Relaxed surfaces of CsAs2Th2P (P-3m1)

Miller indices refer to the conventional cell with roughly a = 4.3 Å, c = 11.8 Å. A slab's termination, or an adsorbate's site, needn't be the most stable one. Unless it was free, the lattice is the bulk crystal's, which may come from another functional.

A (0001) slab (4 As, 2 Cs, 2 P and 4 Th atoms), relaxed in r2SCAN+rVV10:
12
Lattice="4.3207 0 0 0 7.4838 0 0 0 28.2091" pbc="T T F"
Cs 0 0.012 8.515
As 0 2.48 10.897
As 2.16 6.247 10.867
Th 0 4.972 12.319
Th 2.16 1.259 12.354
P 2.16 3.764 14.089
P 0 7.462 14.12
Th 0 2.483 15.856
Th 2.16 6.254 15.89
As 2.16 1.262 17.312
As 0 4.979 17.342
Cs 2.16 3.73 19.694

A (0001) slab (2 As, 1 Cs, 1 P and 2 Th atoms), relaxed in r2SCAN+rVV10 with the first 3 atoms held:
6
Lattice="4.3207 0 0 -2.1604 3.7419 0 0 0 25.5196" pbc="T T F"
P 0 0 11.415
Th 0 2.495 13.184
As 2.16 1.247 14.64
As 0 2.495 8.243
Th 2.16 1.247 9.585
Cs 0 0 17.048
